Relaxed surfaces of Bi3Hf12B6Pb4Tl2Hg (P-6m2)

Miller indices refer to the conventional cell with roughly a = 3.5 Å, c = 55.8 Å. A slab's termination, or an adsorbate's site, needn't be the most stable one. Unless it was free, the lattice is the bulk crystal's, which may come from another functional.

A (0001) slab (6 B, 3 Bi, 12 Hf, 1 Hg, 4 Pb and 2 Tl atoms), relaxed in r2SCAN+rVV10 with the first 24 atoms held:
28
Lattice="3.4621 0 0 -1.731 2.9982 0 0 0 67.8414" pbc="T T F"
Bi 0 1.999 13.246
Hf 0 0 15.695
B 1.731 0.999 16.944
Hf 0 1.999 18.172
Pb 0 0 20.614
Hf 0 1.999 23.049
B 1.731 0.999 24.286
Hf 0 0 25.518
Pb 0 1.999 27.958
Hf 0 0 30.391
B 1.731 0.999 31.635
Hf 0 1.999 32.855
Bi 0 0 35.236
Hf 0 1.999 37.616
B 1.731 0.999 38.837
Hf 0 0 40.08
Pb 0 1.999 42.513
Hf 0 0 44.954
B 1.731 0.999 46.185
Hf 0 1.999 47.422
Pb 0 0 49.857
Hf 0 1.999 52.3
B 1.731 0.999 53.527
Hf 0 0 54.776
Hg 1.731 0.999 7.427
Tl 0 0 10.202
Bi 0 1.999 57.225
Tl 0 0 60.216

A (10-10) slab (24 B, 12 Bi, 48 Hf, 4 Hg, 16 Pb and 8 Tl atoms), relaxed in r2SCAN+rVV10 with the first 56 atoms held:
112
Lattice="3.4621 0 0 0 55.4713 0 0 0 27.9924" pbc="T T F"
Hf 0 2.38 11.498
Pb 0 7.277 11.498
Hf 0 12.187 11.498
Hf 0 17.064 11.498
Bi 0 21.99 11.498
Bi 0 33.481 11.498
Hf 0 38.407 11.498
Hf 0 43.285 11.498
Pb 0 48.194 11.498
Hf 0 53.091 11.498
B 1.731 3.601 12.497
B 1.731 10.949 12.497
B 1.731 18.292 12.497
Hg 1.731 27.736 12.497
B 1.731 37.18 12.497
B 1.731 44.522 12.497
B 1.731 51.87 12.497
Bi 0 0 13.496
Hf 0 4.845 13.496
Hf 0 9.718 13.496
Pb 0 14.621 13.496
Hf 0 19.541 13.496
Tl 0 25.106 13.496
Tl 0 30.366 13.496
Hf 0 35.931 13.496
Pb 0 40.85 13.496
Hf 0 45.753 13.496
Hf 0 50.627 13.496
Hf 1.731 2.38 14.496
Pb 1.731 7.277 14.496
Hf 1.731 12.187 14.496
Hf 1.731 17.064 14.496
Bi 1.731 21.99 14.496
Bi 1.731 33.481 14.496
Hf 1.731 38.407 14.496
Hf 1.731 43.285 14.496
Pb 1.731 48.194 14.496
Hf 1.731 53.091 14.496
B 0 3.601 15.495
B 0 10.949 15.495
B 0 18.292 15.495
Hg 0 27.736 15.495
B 0 37.18 15.495
B 0 44.522 15.495
B 0 51.87 15.495
Bi 1.731 0 16.495
Hf 1.731 4.845 16.495
Hf 1.731 9.718 16.495
Pb 1.731 14.621 16.495
Hf 1.731 19.541 16.495
Tl 1.731 25.106 16.495
Tl 1.731 30.366 16.495
Hf 1.731 35.931 16.495
Pb 1.731 40.85 16.495
Hf 1.731 45.753 16.495
Hf 1.731 50.627 16.495
Bi 0 0 7.227
Pb 0 14.621 7.583
Pb 0 40.85 7.583
Hf 1.731 2.272 8.609
Hf 1.731 53.2 8.609
Hf 1.731 12.222 8.661
Hf 1.731 17.028 8.661
Hf 1.731 38.444 8.661
Hf 1.731 43.25 8.661
B 0 3.552 9.434
B 0 51.92 9.434
B 0 10.956 9.473
B 0 18.295 9.464
B 0 37.176 9.464
B 0 44.515 9.473
Hg 0 27.736 9.839
Bi 1.731 0 10.483
Hf 1.731 4.811 10.535
Pb 1.731 14.624 10.541
Tl 1.731 24.862 10.478
Tl 1.731 30.609 10.478
Pb 1.731 40.847 10.541
Hf 1.731 50.661 10.535
Hf 1.731 9.724 10.564
Hf 1.731 19.53 10.568
Hf 1.731 35.941 10.568
Hf 1.731 45.747 10.564
Hf 0 2.392 17.442
Hf 0 12.178 17.429
Hf 0 17.068 17.434
Hf 0 38.404 17.434
Hf 0 43.294 17.429
Hf 0 53.079 17.442
Pb 0 7.282 17.45
Bi 0 21.991 17.465
Bi 0 33.48 17.465
Pb 0 48.189 17.45
B 1.731 3.618 18.527
B 1.731 10.943 18.522
B 1.731 18.302 18.482
B 1.731 37.169 18.482
B 1.731 44.529 18.522
B 1.731 51.854 18.527
Hg 1.731 27.736 18.59
Hf 0 4.894 19.335
Hf 0 9.678 19.335
Hf 0 19.564 19.33
Hf 0 35.907 19.33
Hf 0 45.793 19.335
Hf 0 50.577 19.335
Tl 0 24.289 19.803
Tl 0 31.183 19.803
Pb 1.731 7.281 20.422
Pb 1.731 48.19 20.422
Bi 1.731 21.569 20.902
Bi 1.731 33.902 20.902

A (0001) slab (6 B, 3 Bi, 12 Hf, 1 Hg, 4 Pb and 2 Tl atoms), relaxed in r2SCAN+rVV10 with the first 23 atoms held:
28
Lattice="3.4621 0 0 -1.731 2.9982 0 0 0 67.3556" pbc="T T F"
Hf 0 1.999 12.426
Pb 0 0 14.869
Hf 0 1.999 17.303
B 1.731 0.999 18.541
Hf 0 0 19.772
Pb 0 1.999 22.213
Hf 0 0 24.645
B 1.731 0.999 25.889
Hf 0 1.999 27.11
Bi 0 0 29.49
Hf 0 1.999 31.87
B 1.731 0.999 33.091
Hf 0 0 34.335
Pb 0 1.999 36.767
Hf 0 0 39.208
B 1.731 0.999 40.439
Hf 0 1.999 41.677
Pb 0 0 44.111
Hf 0 1.999 46.554
B 1.731 0.999 47.782
Hf 0 0 49.031
Bi 0 1.999 51.48
Tl 0 0 54.596
Bi 0 1.999 7.45
Hf 0 0 9.94
B 1.731 0.999 11.208
Hg 1.731 0.999 57.26
Tl 0 0 59.869

A (0001) slab (12 B, 6 Bi, 24 Hf, 2 Hg, 8 Pb and 4 Tl atoms), relaxed in r2SCAN+rVV10:
56
Lattice="3.4621 0 0 0 5.9965 0 0 0 70.4713" pbc="T T F"
Hg 1.731 0.117 7.461
Tl 1.731 1.88 10.175
Tl 0 4.866 10.192
Bi 0 2.137 13.248
Bi 1.731 5.131 13.256
Hf 0 0.123 15.703
Hf 1.731 3.123 15.702
B 1.731 1.124 16.944
B 0 4.122 16.944
Hf 0 2.122 18.178
Hf 1.731 5.121 18.178
Pb 0 0.124 20.62
Pb 1.731 3.122 20.62
Hf 0 2.124 23.056
Hf 1.731 5.122 23.056
B 1.731 1.124 24.291
B 0 4.123 24.291
Hf 0 0.125 25.522
Hf 1.731 3.123 25.522
Pb 0 2.125 27.963
Pb 1.731 5.123 27.963
Hf 0 0.124 30.395
Hf 1.731 3.122 30.395
B 1.731 1.123 31.639
B 0 4.121 31.639
Hf 0 2.123 32.861
Hf 1.731 5.121 32.861
Bi 0 0.124 35.236
Bi 1.731 3.122 35.236
Hf 0 2.123 37.611
Hf 1.731 5.121 37.611
B 1.731 1.123 38.833
B 0 4.121 38.833
Hf 0 0.124 40.077
Hf 1.731 3.122 40.076
Pb 0 2.124 42.508
Pb 1.731 5.123 42.508
Hf 0 0.125 44.95
Hf 1.731 3.123 44.95
B 1.731 1.124 46.181
B 0 4.123 46.18
Hf 0 2.124 47.415
Hf 1.731 5.122 47.415
Pb 0 0.124 49.852
Pb 1.731 3.122 49.852
Hf 0 2.123 52.294
Hf 1.731 5.121 52.293
B 1.731 1.124 53.527
B 0 4.122 53.527
Hf 0 0.125 54.77
Hf 1.731 3.121 54.768
Bi 0 2.133 57.216
Bi 1.731 5.135 57.223
Tl 1.731 1.868 60.279
Tl 0 4.879 60.297
Hg 0 3.116 63.011

A (10-12) slab (24 B, 12 Bi, 48 Hf, 4 Hg, 16 Pb and 8 Tl atoms), relaxed in r2SCAN+rVV10 with the first 78 atoms held:
112
Lattice="3.4621 0 0 0 55.7945 0 0 0 31.8519" pbc="T T F"
Hf 0 42.604 11.736
Tl 0 24.316 11.77
Hf 1.731 16.213 11.899
B 1.731 36.427 12.074
Bi 1.731 54.828 12.052
B 0 10.027 12.235
Tl 0 29.545 12.335
Pb 0 47.485 12.264
Hf 1.731 3.85 12.573
Hf 0 52.354 12.79
Hf 0 35.078 12.933
B 1.731 43.727 12.863
B 0 17.326 13.025
Hf 1.731 8.695 13.097
Hf 0 1.292 13.302
Pb 0 39.969 13.462
Pb 1.731 13.57 13.624
Bi 1.731 32.536 13.663
B 1.731 51.033 13.653
Pb 0 6.161 13.828
Hg 0 26.716 14.04
Hf 0 44.844 13.989
Hf 1.731 18.461 14.152
Hf 1.731 37.433 14.193
B 1.731 2.399 14.427
Hf 0 11.042 14.356
Hf 0 49.689 14.512
Hf 1.731 42.282 14.717
Tl 1.731 23.994 14.75
Hf 0 15.891 14.88
Bi 0 54.506 15.033
B 0 36.105 15.055
B 1.731 9.704 15.216
Pb 1.731 47.163 15.245
Tl 1.731 29.223 15.316
Bi 0 20.789 15.409
Hf 0 3.528 15.554
B 0 43.405 15.844
Hf 1.731 52.032 15.771
Hf 1.731 34.756 15.914
B 1.731 17.004 16.005
Hf 0 8.373 16.078
Hf 1.731 0.97 16.283
Pb 1.731 39.647 16.443
Pb 0 13.248 16.605
Bi 0 32.213 16.644
B 0 50.711 16.633
Pb 1.731 5.839 16.809
Hg 1.731 26.393 17.02
Hf 1.731 44.522 16.97
Hf 0 18.138 17.133
Hf 0 37.111 17.174
Hf 1.731 10.72 17.337
B 0 2.076 17.407
Hf 1.731 49.367 17.493
Tl 0 23.671 17.731
Hf 0 41.96 17.698
Hf 1.731 15.569 17.861
B 1.731 35.783 18.035
Bi 1.731 54.183 18.014
B 0 9.382 18.197
Pb 0 46.841 18.225
Tl 0 28.901 18.297
Bi 1.731 20.466 18.39
Hf 1.731 3.206 18.535
B 1.731 43.083 18.824
Hf 0 51.709 18.752
Hf 0 34.434 18.895
B 0 16.682 18.986
Hf 1.731 8.05 19.058
Hf 0 0.648 19.263
Pb 1.731 12.925 19.585
Bi 1.731 31.891 19.625
B 1.731 50.388 19.614
Pb 0 5.517 19.79
Hg 0 26.071 20.001
Hf 0 44.199 19.95
Hf 1.731 17.816 20.114
Pb 0 40.616 7.581
Hf 1.731 38.113 8.387
Bi 0 55.184 8.812
Hf 1.731 42.874 8.915
B 0 36.778 9.06
B 0 44.048 9.857
Hf 1.731 52.777 9.935
Hf 1.731 35.409 10.017
Hf 1.731 1.497 10.422
Bi 0 32.876 10.542
Pb 1.731 40.282 10.525
B 0 51.412 10.613
Pb 0 13.883 10.674
Hf 1.731 45.154 11.072
Hf 0 37.742 11.217
B 0 2.693 11.372
Hg 1.731 26.968 11.351
Hf 1.731 11.385 11.538
Hf 1.731 50.042 11.571
Hf 0 10.4 20.251
Hf 0 49.022 20.31
B 1.731 1.768 20.441
Hf 0 15.22 20.746
Tl 1.731 23.124 20.653
B 1.731 9.054 21.204
Tl 1.731 28.911 21.166
Pb 1.731 46.528 21.185
Hf 0 2.951 21.383
Bi 0 20.161 21.571
Hf 0 7.713 21.885
B 1.731 16.304 21.927
Pb 1.731 5.211 22.731
Hf 0 17.423 22.942
Bi 1.731 19.488 24.432

A (10-11) slab (24 B, 12 Bi, 48 Hf, 4 Hg, 16 Pb and 8 Tl atoms), relaxed in r2SCAN+rVV10 with the first 61 atoms held:
112
Lattice="3.4621 0 0 1.731 55.5523 0 0 0 29.9494" pbc="T T F"
Hf 3.462 9.38 11.807
Hg 1.731 27.426 11.782
Pb 3.462 47.908 11.888
Pb 3.462 14.276 12.072
Hf 3.462 52.798 12.152
Hf 3.462 19.188 12.338
B 1.731 36.856 12.292
Hf 1.731 1.999 12.409
Tl 3.462 24.745 12.638
Pb 1.731 6.889 12.674
B 1.731 44.187 12.688
Hf 1.731 11.791 12.939
Tl 3.462 29.998 12.922
B 1.731 51.525 13.085
Hf 1.731 16.661 13.202
Hf 3.462 35.555 13.222
B 3.462 3.164 13.473
Bi 1.731 21.58 13.468
Pb 3.462 40.467 13.488
Hf 3.462 45.363 13.752
B 3.462 10.502 13.87
Hf 3.462 50.229 14.015
Bi 1.731 33.055 14.088
B 3.462 17.833 14.266
Bi 3.462 55.067 14.277
Hf 1.731 37.974 14.354
Hf 1.731 4.352 14.538
Hf 1.731 42.844 14.617
Hf 1.731 9.218 14.801
Hg 3.462 27.264 14.776
Pb 1.731 47.746 14.882
Pb 1.731 14.114 15.066
Hf 1.731 52.636 15.146
Hf 1.731 19.027 15.331
B 3.462 36.694 15.286
Hf 3.462 1.837 15.403
Tl 1.731 24.584 15.632
Pb 3.462 6.727 15.668
B 3.462 44.026 15.682
Hf 3.462 11.629 15.933
Tl 1.731 29.836 15.916
B 3.462 51.363 16.078
Hf 3.462 16.5 16.196
Hf 1.731 35.393 16.216
B 1.731 3.002 16.467
Bi 3.462 21.419 16.462
Pb 1.731 40.305 16.482
Hf 1.731 45.201 16.746
B 1.731 10.34 16.864
Hf 1.731 50.067 17.009
Bi 3.462 32.893 17.082
B 1.731 17.672 17.26
Hf 3.462 37.812 17.348
Bi 1.731 54.905 17.271
Hf 3.462 4.19 17.532
Hf 3.462 42.682 17.611
Hf 3.462 9.056 17.795
Hg 1.731 27.102 17.77
Pb 3.462 47.584 17.876
Pb 3.462 13.953 18.06
Hf 3.462 52.474 18.14
Pb 3.462 40.852 7.552
Bi 3.462 55.404 8.016
Hf 1.731 38.419 8.512
Hf 1.731 43.147 8.791
Pb 1.731 14.434 9.12
B 3.462 37.117 9.244
Hf 1.731 53.061 9.274
Hf 3.462 2.046 9.518
B 3.462 44.364 9.674
Tl 1.731 25.029 9.789
Tl 1.731 30.624 10.014
B 3.462 51.739 10.029
Hf 3.462 11.992 10.087
Hf 1.731 35.8 10.24
Hf 3.462 16.764 10.341
B 1.731 3.279 10.411
Pb 1.731 40.65 10.546
B 1.731 10.681 10.83
Bi 3.462 33.359 10.82
Hf 1.731 45.53 10.829
Hf 1.731 50.422 11.06
B 1.731 17.989 11.214
Bi 1.731 55.23 11.266
Hf 3.462 38.141 11.374
Hf 3.462 4.477 11.578
Hf 3.462 43.027 11.627
Hf 1.731 1.691 18.347
Hf 3.462 18.833 18.344
B 1.731 36.513 18.291
Pb 1.731 6.573 18.617
Tl 3.462 24.247 18.628
B 1.731 43.878 18.725
Hf 1.731 11.467 18.858
Hf 1.731 16.292 19.096
Hf 3.462 35.202 19.055
B 1.731 51.181 19.121
Tl 3.462 30.299 19.231
B 3.462 2.857 19.496
Bi 1.731 21.277 19.62
Hf 3.462 45.1 19.606
B 3.462 10.174 19.883
Hf 3.462 49.862 19.862
B 3.462 17.431 20.231
Hf 1.731 4.088 20.371
Bi 1.731 33.025 20.386
Hg 3.462 27.177 20.545
Hf 1.731 8.867 20.628
Pb 1.731 47.426 20.839
Hf 1.731 18.61 21.177
Pb 3.462 6.415 21.583
Bi 3.462 20.784 22.507
